Relaxed structures from a DFT study of the etch step (*O)3SiF + NH3(g) → (*O)2SiF(NH2) + *OH (NH3 breaking the Si-O back bond) on amorphous SiO2 with 4.1 OH per nm²

They can include metastable forms, forms that only their symmetry keeps from distorting, and reference structures, such as a clean host or a free molecule. Many lattices were held, and may come from another functional. Learned potentials proposed many of the starting structures, and made any amorphous part.

A slab (1 F, 14 H, 1 N, 59 O and 29 Si atoms), relaxed in r2SCAN+rVV10 with the first 34 atoms held:
104
Lattice="12.0481 0 0 -0.1842 12.0409 0 0 0 25" pbc="T T F"
H 6.495 8.504 6
H 1.397 2.37 6.221
H 5.891 4.253 6.189
H 11.44 11.547 6.235
O 0.269 11.591 6.618
O 0.771 2.226 6.933
O 8.161 3.645 7.092
H 10.633 4.226 7.212
Si 6.606 3.958 7.436
Si 6.571 8.685 7.449
Si 0.771 0.764 7.654
O 7.192 10.182 7.744
H 2.94 4.14 7.884
Si 9.444 3.98 8.027
O 5.941 2.668 8.148
O 7.549 7.546 8.092
O 5.076 8.57 8.086
O 2.237 0.405 8.21
O 6.488 5.182 8.481
O 9.145 0.083 8.704
O 11.695 0.874 8.784
O 9.067 5.368 8.81
O 3.884 10.753 8.875
O 9.703 2.679 8.951
Si 7.654 6.183 8.968
Si 7.948 10.878 9.001
Si 3.326 0.06 9.347
Si 10.2 1.178 9.301
Si 4.285 9.267 9.312
O 8.806 9.659 9.647
O 2.968 8.441 9.835
O 6.863 11.426 10.101
O 5.329 9.28 10.562
O 2.308 11.819 10.685
Si 3.019 4.297 9.329
O 3.012 5.894 9.451
O 4.476 1.164 9.664
Si 5.369 2.517 9.672
O 4.39 3.751 9.991
O 1.812 3.598 10.157
O 7.319 6.429 10.533
Si 2.845 7.018 10.568
O 6.537 2.633 10.818
O 10.329 1.072 10.903
Si 9.2 9.482 11.216
O 1.398 6.781 11.268
O 11.741 3.239 11.544
O 10.668 10.043 11.491
O 4.13 7.02 11.574
Si 1.307 3.309 11.672
O 9.012 7.964 11.715
Si 7.092 11.466 11.706
O 9.064 3.145 11.817
Si 10.478 2.314 11.942
Si 4.955 8.394 11.907
Si 7.619 2.423 12.012
Si 7.662 7.092 11.96
Si 2.014 0.292 12.14
O 7.92 0.844 12.073
O 8.156 10.339 12.105
O 1.989 1.929 12.224
O 0.331 11.829 12.357
O 6.401 7.99 12.496
O 1.68 4.579 12.648
Si 1.156 6.126 12.739
O 5.84 11.275 12.717
O 3.943 9.242 12.838
Si 11.375 10.659 12.816
O 7.954 6.036 13.142
O 11.688 6.133 13.343
O 0.199 9.387 13.347
O 2.77 11.628 13.268
O 10.786 1.792 13.421
O 7.145 2.752 13.546
O 1.914 7.207 13.704
Si 3.35 10.266 13.944
O 10.327 11.312 13.86
Si 1.121 8.5 14.337
Si 5.934 11.218 14.364
H 8.03 10.465 14.56
Si 10.371 0.812 14.668
Si 8.236 6.368 14.721
O 8.726 0.857 14.837
Si 7.382 1.738 14.803
O 9.698 7.073 14.825
O 6.176 0.693 14.915
Si 11.225 6.587 14.851
O 2.249 9.517 14.876
O 7.137 10.248 14.866
O 4.562 10.622 14.938
H 7.033 8.241 15.149
O 7.108 7.303 15.383
O 0.089 7.835 15.399
H 9.826 3.329 15.507
O 8.38 4.985 15.554
N 10.419 2.548 15.797
H 11.365 2.921 15.805
H 7.597 4.47 15.774
O 11.47 5.293 15.809
O 11.352 0.352 15.919
H 11.441 11.474 15.853
F 7.306 2.646 16.107
H 11.248 5.415 16.736
H 10.183 2.326 16.761

A slab (1 F, 14 H, 1 N, 59 O and 29 Si atoms), relaxed in r2SCAN+rVV10 with the first 34 atoms held:
104
Lattice="12.0481 0 0 -0.1842 12.0409 0 0 0 25" pbc="T T F"
H 6.495 8.504 6
H 1.397 2.37 6.221
H 5.891 4.253 6.189
H 11.44 11.547 6.235
O 0.269 11.591 6.618
O 0.771 2.226 6.933
O 8.161 3.645 7.092
H 10.633 4.226 7.212
Si 6.606 3.958 7.436
Si 6.571 8.685 7.449
Si 0.771 0.764 7.654
O 7.192 10.182 7.744
H 2.94 4.14 7.884
Si 9.444 3.98 8.027
O 5.941 2.668 8.148
O 7.549 7.546 8.092
O 5.076 8.57 8.086
O 2.237 0.405 8.21
O 6.488 5.182 8.481
O 9.145 0.083 8.704
O 11.695 0.874 8.784
O 9.067 5.368 8.81
O 3.884 10.753 8.875
O 9.703 2.679 8.951
Si 7.654 6.183 8.968
Si 7.948 10.878 9.001
Si 3.326 0.06 9.347
Si 10.2 1.178 9.301
Si 4.285 9.267 9.312
O 8.806 9.659 9.647
O 2.968 8.441 9.835
O 6.863 11.426 10.101
O 5.329 9.28 10.562
O 2.308 11.819 10.685
Si 3.001 4.291 9.336
O 2.983 5.886 9.486
O 4.472 1.166 9.663
Si 5.368 2.52 9.677
O 4.375 3.748 9.988
O 1.792 3.578 10.16
O 7.346 6.411 10.549
Si 2.844 7.027 10.59
O 6.525 2.649 10.829
O 10.331 1.044 10.895
Si 9.209 9.484 11.212
O 1.407 6.806 11.317
O 10.718 9.962 11.467
O 11.728 3.207 11.594
O 4.131 7.041 11.591
Si 1.296 3.294 11.679
O 9.011 7.974 11.724
Si 7.109 11.494 11.709
O 9.065 3.158 11.782
Si 10.442 2.292 11.917
Si 4.959 8.417 11.917
Si 7.601 2.456 12.041
Si 7.662 7.104 11.974
Si 2.009 0.282 12.135
O 7.93 0.878 12.069
O 8.221 10.401 12.095
O 1.97 1.913 12.236
O 0.323 11.797 12.336
O 6.411 8.022 12.471
O 1.669 4.563 12.649
O 5.846 11.292 12.697
Si 1.163 6.111 12.769
Si 11.494 10.521 12.762
O 3.972 9.26 12.876
O 7.935 6.132 13.237
O 11.684 6.154 13.35
O 0.369 9.292 13.256
O 2.726 11.616 13.28
O 10.667 1.703 13.4
O 7.206 2.841 13.558
O 1.968 7.118 13.777
O 10.481 11.095 13.909
Si 3.382 10.295 13.972
Si 1.206 8.447 14.364
Si 5.946 11.41 14.352
Si 10.328 0.545 14.486
H 9.712 3.367 14.474
O 6.325 0.873 14.8
Si 8.126 6.658 14.785
O 8.772 0.698 14.894
Si 7.607 1.948 14.926
Si 11.25 6.559 14.884
O 2.313 9.489 14.91
O 7.138 10.438 14.902
O 4.566 10.8 14.926
O 9.708 6.974 14.953
H 7.221 8.806 15.005
H 7.953 10.946 15.042
O 7.183 7.852 15.236
N 9.113 3.175 15.27
O 0.104 7.838 15.394
H 8.695 4.065 15.58
H 0.073 0.707 15.849
O 11.171 0.842 15.843
O 11.559 5.241 15.787
O 7.79 5.441 15.82
H 9.723 2.838 16.013
H 6.869 5.261 16.029
F 7.058 2.552 16.319
H 11.687 5.366 16.73

A slab (1 F, 14 H, 1 N, 59 O and 29 Si atoms), relaxed in r2SCAN+rVV10 with the first 34 atoms held:
104
Lattice="12.0481 0 0 -0.1842 12.0409 0 0 0 25" pbc="T T F"
H 6.495 8.504 6
H 1.397 2.37 6.221
H 5.891 4.253 6.189
H 11.44 11.547 6.235
O 0.269 11.591 6.618
O 0.771 2.226 6.933
O 8.161 3.645 7.092
H 10.633 4.226 7.212
Si 6.606 3.958 7.436
Si 6.571 8.685 7.449
Si 0.771 0.764 7.654
O 7.192 10.182 7.744
H 2.94 4.14 7.884
Si 9.444 3.98 8.027
O 5.941 2.668 8.148
O 7.549 7.546 8.092
O 5.076 8.57 8.086
O 2.237 0.405 8.21
O 6.488 5.182 8.481
O 9.145 0.083 8.704
O 11.695 0.874 8.784
O 9.067 5.368 8.81
O 3.884 10.753 8.875
O 9.703 2.679 8.951
Si 7.654 6.183 8.968
Si 7.948 10.878 9.001
Si 3.326 0.06 9.347
Si 10.2 1.178 9.301
Si 4.285 9.267 9.312
O 8.806 9.659 9.647
O 2.968 8.441 9.835
O 6.863 11.426 10.101
O 5.329 9.28 10.562
O 2.308 11.819 10.685
Si 3.009 4.293 9.33
O 2.991 5.889 9.463
O 4.472 1.168 9.667
Si 5.369 2.523 9.673
O 4.381 3.753 9.986
O 1.807 3.58 10.159
O 7.334 6.433 10.535
Si 2.846 7.021 10.575
O 6.532 2.666 10.81
O 10.392 1.107 10.898
Si 9.2 9.488 11.214
O 1.405 6.792 11.291
O 10.694 10.011 11.469
O 11.751 3.283 11.599
O 4.134 7.025 11.577
Si 1.319 3.308 11.683
O 9.014 7.979 11.731
Si 7.127 11.524 11.706
O 9.072 3.208 11.773
O 8.02 0.894 11.903
Si 10.466 2.366 11.922
Si 4.966 8.396 11.906
Si 7.637 2.45 11.988
Si 7.67 7.095 11.965
Si 2.029 0.28 12.146
O 8.187 10.38 12.108
O 1.971 1.913 12.236
O 0.354 11.782 12.391
O 6.413 8 12.486
O 1.726 4.572 12.65
Si 1.18 6.111 12.752
O 3.981 9.264 12.842
Si 11.446 10.56 12.787
O 5.919 11.427 12.785
O 7.961 6.056 13.157
O 0.237 9.291 13.33
O 2.785 11.625 13.275
O 10.711 1.79 13.411
O 11.718 6.117 13.362
O 7.158 2.737 13.5
O 1.968 7.155 13.735
O 10.386 11.18 13.871
Si 3.385 10.271 13.958
Si 10.14 0.635 14.389
Si 1.161 8.441 14.362
Si 5.979 11.302 14.439
H 8.018 10.429 14.52
O 8.564 0.823 14.552
Si 8.175 6.396 14.747
Si 7.27 1.934 14.947
Si 11.264 6.482 14.907
O 9.716 6.864 14.942
O 2.273 9.499 14.869
O 7.141 10.24 14.877
O 4.587 10.662 14.942
O 6.217 0.7 15.148
H 7.121 8.427 15.076
O 7.154 7.487 15.323
O 0.128 7.756 15.416
H 7.083 4.611 15.534
O 7.96 5.033 15.599
F 6.224 3.042 15.661
O 10.757 0.87 15.89
O 11.471 5.206 15.893
H 11.704 0.796 16.024
H 0.317 4.988 16.164
H 8.621 3.475 16.252
N 8.387 2.48 16.41
H 9.245 1.939 16.541
H 7.832 2.465 17.262

A slab (1 F, 14 H, 1 N, 59 O and 29 Si atoms), relaxed in r2SCAN+rVV10 with the first 34 atoms held:
104
Lattice="12.0481 0 0 -0.1842 12.0409 0 0 0 25" pbc="T T F"
H 6.495 8.504 6
H 1.397 2.37 6.221
H 5.891 4.253 6.189
H 11.44 11.547 6.235
O 0.269 11.591 6.618
O 0.771 2.226 6.933
O 8.161 3.645 7.092
H 10.633 4.226 7.212
Si 6.606 3.958 7.436
Si 6.571 8.685 7.449
Si 0.771 0.764 7.654
O 7.192 10.182 7.744
H 2.94 4.14 7.884
Si 9.444 3.98 8.027
O 5.941 2.668 8.148
O 7.549 7.546 8.092
O 5.076 8.57 8.086
O 2.237 0.405 8.21
O 6.488 5.182 8.481
O 9.145 0.083 8.704
O 11.695 0.874 8.784
O 9.067 5.368 8.81
O 3.884 10.753 8.875
O 9.703 2.679 8.951
Si 7.654 6.183 8.968
Si 7.948 10.878 9.001
Si 3.326 0.06 9.347
Si 10.2 1.178 9.301
Si 4.285 9.267 9.312
O 8.806 9.659 9.647
O 2.968 8.441 9.835
O 6.863 11.426 10.101
O 5.329 9.28 10.562
O 2.308 11.819 10.685
Si 2.964 4.269 9.348
O 2.964 5.866 9.488
O 4.477 1.155 9.662
Si 5.353 2.517 9.651
O 4.34 3.718 10
O 1.747 3.555 10.18
O 7.355 6.429 10.545
Si 2.859 7.02 10.587
O 6.583 2.644 10.702
O 10.273 1.034 10.903
Si 9.253 9.506 11.202
O 1.441 6.789 11.341
O 10.792 9.908 11.411
O 4.165 7.026 11.563
O 11.721 3.089 11.735
Si 1.285 3.247 11.714
O 9.015 8.01 11.733
Si 7.129 11.508 11.714
O 9.046 3.133 11.881
Si 4.973 8.408 11.91
Si 10.393 2.205 12.023
Si 7.548 2.502 11.994
Si 7.678 7.124 11.967
Si 2.047 0.259 12.149
O 8.32 10.492 12.074
O 7.804 0.924 12.187
O 2.011 1.887 12.267
O 0.364 11.761 12.345
O 6.428 8.039 12.475
O 1.689 4.521 12.659
Si 11.605 10.41 12.71
O 5.882 11.216 12.709
Si 1.211 6.078 12.784
O 3.966 9.234 12.86
O 0.544 9.196 13.115
O 7.958 6.133 13.206
O 6.839 3.082 13.327
O 2.778 11.606 13.296
O 11.741 6.132 13.367
O 10.494 1.525 13.472
O 2.047 7.042 13.81
O 10.63 10.89 13.91
Si 3.414 10.262 13.977
Si 1.281 8.399 14.332
Si 5.955 11.416 14.347
Si 10.694 0.342 14.571
O 6.05 0.943 14.709
Si 6.517 2.477 14.789
Si 8.176 6.619 14.757
Si 11.277 6.558 14.893
O 9.742 6.983 14.901
O 2.349 9.461 14.915
O 4.621 10.72 14.93
O 7.231 10.668 14.982
H 0.789 0.823 15.083
H 7.371 8.777 15.07
H 8.036 11.207 15.199
O 0.143 7.848 15.345
O 7.248 7.829 15.254
F 5.305 3.312 15.368
O 9.379 0.297 15.512
O 11.984 0.679 15.496
H 8.893 1.174 15.617
O 7.794 5.35 15.708
N 7.876 2.514 15.841
H 8.329 3.427 15.868
O 11.438 5.319 15.924
H 0.267 5.011 16.161
H 7.082 5.532 16.328
H 7.64 2.266 16.798

A slab (1 F, 14 H, 1 N, 59 O and 29 Si atoms), relaxed in r2SCAN+rVV10 with the first 34 atoms held:
104
Lattice="12.0481 0 0 -0.1842 12.0409 0 0 0 25" pbc="T T F"
H 6.495 8.504 6
H 1.397 2.37 6.221
H 5.891 4.253 6.189
H 11.44 11.547 6.235
O 0.269 11.591 6.618
O 0.771 2.226 6.933
O 8.161 3.645 7.092
H 10.633 4.226 7.212
Si 6.606 3.958 7.436
Si 6.571 8.685 7.449
Si 0.771 0.764 7.654
O 7.192 10.182 7.744
H 2.94 4.14 7.884
Si 9.444 3.98 8.027
O 5.941 2.668 8.148
O 7.549 7.546 8.092
O 5.076 8.57 8.086
O 2.237 0.405 8.21
O 6.488 5.182 8.481
O 9.145 0.083 8.704
O 11.695 0.874 8.784
O 9.067 5.368 8.81
O 3.884 10.753 8.875
O 9.703 2.679 8.951
Si 7.654 6.183 8.968
Si 7.948 10.878 9.001
Si 3.326 0.06 9.347
Si 10.2 1.178 9.301
Si 4.285 9.267 9.312
O 8.806 9.659 9.647
O 2.968 8.441 9.835
O 6.863 11.426 10.101
O 5.329 9.28 10.562
O 2.308 11.819 10.685
Si 3.026 4.297 9.325
O 3.039 5.893 9.45
O 4.472 1.161 9.658
Si 5.365 2.511 9.664
O 4.388 3.743 9.995
O 1.811 3.594 10.141
O 7.299 6.461 10.514
Si 2.861 7.017 10.566
O 6.54 2.606 10.787
O 10.343 1.102 10.904
O 1.41 6.769 11.249
Si 9.173 9.471 11.223
O 11.729 3.288 11.53
O 10.644 10.028 11.513
O 4.136 7.03 11.581
Si 1.297 3.315 11.652
O 8.997 7.96 11.738
Si 7.086 11.499 11.708
O 9.034 3.178 11.772
Si 10.452 2.377 11.91
Si 4.976 8.394 11.921
Si 7.602 2.437 11.999
Si 7.665 7.053 11.965
Si 1.993 0.281 12.135
O 7.959 0.86 12.073
O 8.131 10.341 12.113
O 1.947 1.922 12.222
O 0.305 11.815 12.354
O 6.408 7.945 12.528
O 1.709 4.57 12.634
Si 1.165 6.122 12.721
O 5.826 11.35 12.71
Si 11.392 10.617 12.819
O 3.995 9.253 12.874
O 7.981 5.894 13.02
O 11.703 6.127 13.301
O 2.729 11.607 13.264
O 10.752 1.85 13.399
O 0.199 9.364 13.372
O 7.055 2.793 13.483
O 1.932 7.189 13.692
O 10.329 11.286 13.875
Si 3.354 10.271 13.964
H 7.854 10.197 14.227
Si 1.12 8.458 14.359
Si 5.927 11.319 14.367
Si 10.28 0.754 14.481
Si 8.473 5.74 14.567
Si 7.351 1.919 14.833
H 1.866 3.406 14.767
O 9.069 4.246 14.778
O 9.68 6.818 14.838
O 6.208 0.784 14.922
O 8.756 1.103 14.885
Si 11.255 6.455 14.867
O 2.262 9.481 14.877
O 7.139 10.367 14.852
O 4.538 10.738 14.942
H 9.895 4.26 15.301
O 0.08 7.752 15.385
H 6.781 6.846 15.527
H 0.797 2.468 15.591
N 1.306 3.35 15.613
O 7.235 6 15.573
H 0.207 4.516 15.727
O 11.25 0.942 15.775
O 11.458 5.165 15.803
F 7.167 2.805 16.112
H 1.951 3.309 16.395
H 10.854 0.859 16.646

A slab (1 F, 14 H, 1 N, 59 O and 29 Si atoms), relaxed in r2SCAN+rVV10 with the first 34 atoms held:
104
Lattice="12.0481 0 0 -0.1842 12.0409 0 0 0 25" pbc="T T F"
H 6.495 8.504 6
H 1.397 2.37 6.221
H 5.891 4.253 6.189
H 11.44 11.547 6.235
O 0.269 11.591 6.618
O 0.771 2.226 6.933
O 8.161 3.645 7.092
H 10.633 4.226 7.212
Si 6.606 3.958 7.436
Si 6.571 8.685 7.449
Si 0.771 0.764 7.654
O 7.192 10.182 7.744
H 2.94 4.14 7.884
Si 9.444 3.98 8.027
O 5.941 2.668 8.148
O 7.549 7.546 8.092
O 5.076 8.57 8.086
O 2.237 0.405 8.21
O 6.488 5.182 8.481
O 9.145 0.083 8.704
O 11.695 0.874 8.784
O 9.067 5.368 8.81
O 3.884 10.753 8.875
O 9.703 2.679 8.951
Si 7.654 6.183 8.968
Si 7.948 10.878 9.001
Si 3.326 0.06 9.347
Si 10.2 1.178 9.301
Si 4.285 9.267 9.312
O 8.806 9.659 9.647
O 2.968 8.441 9.835
O 6.863 11.426 10.101
O 5.329 9.28 10.562
O 2.308 11.819 10.685
Si 3.023 4.301 9.327
O 3.032 5.897 9.458
O 4.469 1.164 9.66
Si 5.363 2.513 9.664
O 4.386 3.747 9.991
O 1.81 3.606 10.152
O 7.305 6.46 10.517
Si 2.859 7.021 10.573
O 6.534 2.615 10.788
O 10.346 1.1 10.901
Si 9.176 9.478 11.224
O 1.412 6.777 11.271
O 11.725 3.292 11.524
O 10.651 10.03 11.508
O 4.13 7.037 11.593
Si 1.29 3.32 11.659
O 9.004 7.964 11.739
Si 7.092 11.501 11.709
O 9.035 3.184 11.75
Si 10.449 2.376 11.909
Si 4.979 8.399 11.922
Si 7.607 2.442 11.991
Si 7.671 7.062 11.965
Si 1.99 0.289 12.129
O 7.961 0.866 12.055
O 8.137 10.346 12.109
O 1.949 1.927 12.219
O 0.308 11.82 12.355
O 6.409 7.942 12.528
O 1.691 4.569 12.656
Si 1.168 6.121 12.738
O 5.839 11.358 12.723
Si 11.385 10.628 12.817
O 3.998 9.266 12.871
O 7.994 5.907 13.027
O 11.695 6.132 13.317
O 2.734 11.633 13.271
O 10.745 1.852 13.391
O 0.212 9.373 13.353
O 7.076 2.797 13.481
O 1.92 7.193 13.72
O 10.33 11.282 13.877
Si 3.368 10.29 13.958
Si 1.13 8.49 14.354
Si 5.942 11.335 14.381
Si 10.326 0.763 14.515
H 7.977 10.392 14.458
Si 8.505 5.715 14.555
O 9.155 4.233 14.68
Si 7.39 1.911 14.823
O 6.215 0.806 14.926
O 8.766 1.063 14.851
Si 11.266 6.52 14.854
O 9.685 6.817 14.867
O 2.273 9.503 14.874
O 7.117 10.355 14.891
O 4.544 10.757 14.944
H 1.613 2.805 15.009
H 2.375 1.366 15.087
H 9.883 4.136 15.307
O 0.072 7.81 15.394
N 1.667 1.939 15.537
O 7.292 5.902 15.605
H 6.832 6.745 15.622
H 0.11 1.268 15.719
O 11.212 0.94 15.829
O 11.629 5.218 15.782
F 7.25 2.819 16.095
H 2.029 2.176 16.455
H 11.867 5.39 16.697

A slab (1 F, 14 H, 1 N, 59 O and 29 Si atoms), relaxed in r2SCAN+rVV10 with the first 34 atoms held:
104
Lattice="12.0481 0 0 -0.1842 12.0409 0 0 0 25" pbc="T T F"
H 6.495 8.504 6
H 1.397 2.37 6.221
H 5.891 4.253 6.189
H 11.44 11.547 6.235
O 0.269 11.591 6.618
O 0.771 2.226 6.933
O 8.161 3.645 7.092
H 10.633 4.226 7.212
Si 6.606 3.958 7.436
Si 6.571 8.685 7.449
Si 0.771 0.764 7.654
O 7.192 10.182 7.744
H 2.94 4.14 7.884
Si 9.444 3.98 8.027
O 5.941 2.668 8.148
O 7.549 7.546 8.092
O 5.076 8.57 8.086
O 2.237 0.405 8.21
O 6.488 5.182 8.481
O 9.145 0.083 8.704
O 11.695 0.874 8.784
O 9.067 5.368 8.81
O 3.884 10.753 8.875
O 9.703 2.679 8.951
Si 7.654 6.183 8.968
Si 7.948 10.878 9.001
Si 3.326 0.06 9.347
Si 10.2 1.178 9.301
Si 4.285 9.267 9.312
O 8.806 9.659 9.647
O 2.968 8.441 9.835
O 6.863 11.426 10.101
O 5.329 9.28 10.562
O 2.308 11.819 10.685
Si 3.013 4.293 9.33
O 2.998 5.889 9.461
O 4.473 1.165 9.662
Si 5.368 2.518 9.674
O 4.386 3.752 9.988
O 1.808 3.584 10.157
O 7.313 6.435 10.529
Si 2.852 7.019 10.574
O 6.526 2.628 10.826
O 10.339 1.087 10.904
Si 9.207 9.471 11.209
O 1.412 6.789 11.293
O 10.699 9.987 11.468
O 11.73 3.263 11.552
O 4.141 7.022 11.572
Si 1.298 3.3 11.671
O 9.008 7.962 11.714
Si 7.107 11.48 11.703
O 9.044 3.165 11.797
Si 10.456 2.345 11.931
Si 4.963 8.398 11.91
Si 7.605 2.435 12.029
Si 7.659 7.087 11.96
Si 2.016 0.279 12.145
O 7.938 0.856 12.066
O 8.194 10.363 12.102
O 1.959 1.912 12.225
O 0.338 11.783 12.369
O 6.411 8.002 12.496
O 1.694 4.562 12.649
O 5.86 11.273 12.713
Si 1.181 6.111 12.753
O 3.953 9.241 12.846
Si 11.431 10.566 12.787
O 7.953 6.029 13.128
O 0.247 9.305 13.324
O 2.773 11.619 13.271
O 10.749 1.808 13.415
O 11.72 6.125 13.368
O 7.136 2.758 13.553
O 1.965 7.156 13.738
O 10.349 11.191 13.842
Si 3.37 10.268 13.955
Si 1.17 8.453 14.351
H 7.998 10.316 14.36
Si 5.964 11.231 14.363
Si 10.358 0.665 14.492
Si 8.255 6.338 14.708
O 8.795 0.957 14.834
Si 7.415 1.799 14.848
O 9.7 7.118 14.798
O 7.161 10.235 14.839
O 6.247 0.691 14.917
Si 11.207 6.577 14.865
O 2.274 9.499 14.885
O 4.581 10.649 14.939
H 7.063 8.207 15.169
O 8.349 4.903 15.426
O 7.13 7.266 15.389
O 0.124 7.797 15.414
O 11.298 0.788 15.778
H 11.96 4.718 15.934
O 11.219 5.329 15.904
H 9.045 4.773 16.077
F 7.311 2.615 16.18
H 11.2 11.986 16.319
H 11.373 9.645 16.626
N 11.185 10.481 17.175
H 10.269 10.351 17.593
H 11.857 10.483 17.936

A slab (1 F, 14 H, 1 N, 59 O and 29 Si atoms), relaxed in r2SCAN+rVV10 with the first 34 atoms held:
104
Lattice="12.0481 0 0 -0.1842 12.0409 0 0 0 25" pbc="T T F"
H 6.495 8.504 6
H 1.397 2.37 6.221
H 5.891 4.253 6.189
H 11.44 11.547 6.235
O 0.269 11.591 6.618
O 0.771 2.226 6.933
O 8.161 3.645 7.092
H 10.633 4.226 7.212
Si 6.606 3.958 7.436
Si 6.571 8.685 7.449
Si 0.771 0.764 7.654
O 7.192 10.182 7.744
H 2.94 4.14 7.884
Si 9.444 3.98 8.027
O 5.941 2.668 8.148
O 7.549 7.546 8.092
O 5.076 8.57 8.086
O 2.237 0.405 8.21
O 6.488 5.182 8.481
O 9.145 0.083 8.704
O 11.695 0.874 8.784
O 9.067 5.368 8.81
O 3.884 10.753 8.875
O 9.703 2.679 8.951
Si 7.654 6.183 8.968
Si 7.948 10.878 9.001
Si 3.326 0.06 9.347
Si 10.2 1.178 9.301
Si 4.285 9.267 9.312
O 8.806 9.659 9.647
O 2.968 8.441 9.835
O 6.863 11.426 10.101
O 5.329 9.28 10.562
O 2.308 11.819 10.685
Si 3.01 4.294 9.327
O 3.012 5.891 9.444
O 4.474 1.163 9.661
Si 5.36 2.518 9.667
O 4.38 3.749 9.989
O 1.803 3.59 10.153
O 7.327 6.428 10.535
Si 2.854 7.015 10.562
O 6.522 2.633 10.811
O 10.324 1.082 10.904
Si 9.201 9.481 11.217
O 1.407 6.776 11.258
O 11.728 3.249 11.547
O 10.68 10.018 11.507
O 4.142 7.015 11.563
Si 1.297 3.3 11.668
O 9.006 7.97 11.723
Si 7.094 11.48 11.704
O 9.036 3.172 11.774
Si 10.445 2.346 11.923
Si 4.961 8.391 11.907
Si 7.6 2.445 12.007
Si 7.664 7.083 11.969
Si 2.013 0.276 12.146
O 7.91 0.862 12.083
O 8.184 10.372 12.107
O 1.965 1.913 12.221
O 0.332 11.796 12.376
O 6.408 7.992 12.493
O 1.686 4.565 12.643
Si 1.167 6.118 12.725
O 5.841 11.266 12.703
O 3.951 9.233 12.842
Si 11.424 10.588 12.826
O 7.959 6.032 13.149
O 11.701 6.135 13.314
O 2.766 11.606 13.269
O 10.7 1.819 13.412
O 0.225 9.319 13.354
O 7.123 2.789 13.532
O 1.95 7.165 13.703
O 10.379 11.236 13.906
Si 3.352 10.248 13.954
Si 1.148 8.441 14.364
Si 5.937 11.223 14.351
Si 10.336 0.703 14.531
H 8.019 10.394 14.476
Si 8.233 6.352 14.74
Si 7.371 1.792 14.799
O 9.716 7.009 14.847
O 6.202 0.7 14.881
O 8.755 0.98 14.854
Si 11.235 6.511 14.854
O 2.268 9.477 14.884
O 7.14 10.253 14.852
O 4.566 10.635 14.935
H 7.056 8.265 15.134
O 7.12 7.327 15.368
O 0.128 7.738 15.408
O 8.311 4.979 15.581
H 0.097 4.647 15.712
H 7.511 4.498 15.806
O 11.371 5.207 15.81
O 11.206 0.871 15.854
F 7.209 2.667 16.112
H 10.879 1.621 16.458
H 9.9 3.67 16.741
N 10.158 2.874 17.323
H 9.306 2.542 17.763
H 10.746 3.243 18.063

A slab (1 F, 14 H, 1 N, 59 O and 29 Si atoms), relaxed in r2SCAN+rVV10 with the first 34 atoms held:
104
Lattice="12.0481 0 0 -0.1842 12.0409 0 0 0 25" pbc="T T F"
H 6.495 8.504 6
H 1.397 2.37 6.221
H 5.891 4.253 6.189
H 11.44 11.547 6.235
O 0.269 11.591 6.618
O 0.771 2.226 6.933
O 8.161 3.645 7.092
H 10.633 4.226 7.212
Si 6.606 3.958 7.436
Si 6.571 8.685 7.449
Si 0.771 0.764 7.654
O 7.192 10.182 7.744
H 2.94 4.14 7.884
Si 9.444 3.98 8.027
O 5.941 2.668 8.148
O 7.549 7.546 8.092
O 5.076 8.57 8.086
O 2.237 0.405 8.21
O 6.488 5.182 8.481
O 9.145 0.083 8.704
O 11.695 0.874 8.784
O 9.067 5.368 8.81
O 3.884 10.753 8.875
O 9.703 2.679 8.951
Si 7.654 6.183 8.968
Si 7.948 10.878 9.001
Si 3.326 0.06 9.347
Si 10.2 1.178 9.301
Si 4.285 9.267 9.312
O 8.806 9.659 9.647
O 2.968 8.441 9.835
O 6.863 11.426 10.101
O 5.329 9.28 10.562
O 2.308 11.819 10.685
Si 2.963 4.27 9.346
O 2.971 5.868 9.481
O 4.48 1.153 9.66
Si 5.351 2.516 9.651
O 4.337 3.716 10.001
O 1.742 3.565 10.177
O 7.356 6.427 10.546
Si 2.864 7.018 10.581
O 6.581 2.647 10.704
O 10.27 1.035 10.903
Si 9.252 9.504 11.201
O 1.445 6.786 11.334
O 10.792 9.899 11.406
O 4.169 7.022 11.559
O 11.721 3.091 11.733
Si 1.286 3.244 11.711
O 9.013 8.01 11.735
Si 7.128 11.507 11.714
O 9.046 3.134 11.88
Si 4.974 8.405 11.909
Si 10.394 2.208 12.019
Si 7.548 2.502 11.993
Si 7.678 7.121 11.968
O 8.322 10.494 12.075
Si 2.041 0.261 12.152
O 7.802 0.924 12.187
O 2.019 1.888 12.25
O 0.357 11.755 12.315
O 6.428 8.036 12.476
O 1.691 4.519 12.659
Si 11.616 10.404 12.695
O 5.881 11.214 12.708
Si 1.213 6.073 12.774
O 3.968 9.22 12.868
O 0.555 9.19 13.1
O 7.963 6.13 13.206
O 6.844 3.079 13.331
O 11.74 6.131 13.349
O 2.778 11.592 13.281
O 10.487 1.53 13.471
O 2.047 7.033 13.806
O 10.645 10.873 13.91
Si 3.408 10.259 13.973
Si 1.28 8.392 14.322
Si 5.949 11.411 14.347
Si 10.707 0.336 14.543
O 6.051 0.939 14.711
Si 6.53 2.467 14.792
Si 8.177 6.603 14.762
Si 11.281 6.541 14.88
O 9.744 6.957 14.924
O 2.34 9.458 14.914
O 4.615 10.717 14.93
O 7.224 10.66 14.982
H 7.361 8.76 15.055
H 8.036 11.191 15.185
O 0.03 0.74 15.321
O 0.133 7.844 15.329
O 7.25 7.815 15.256
F 5.335 3.314 15.392
O 9.399 0.273 15.502
H 8.91 1.15 15.612
O 7.794 5.336 15.715
N 7.899 2.493 15.834
H 8.354 3.404 15.857
H 0.251 4.819 15.923
O 11.465 5.292 15.895
H 0.327 0.164 16.03
H 6.989 5.464 16.226
H 7.659 2.252 16.793
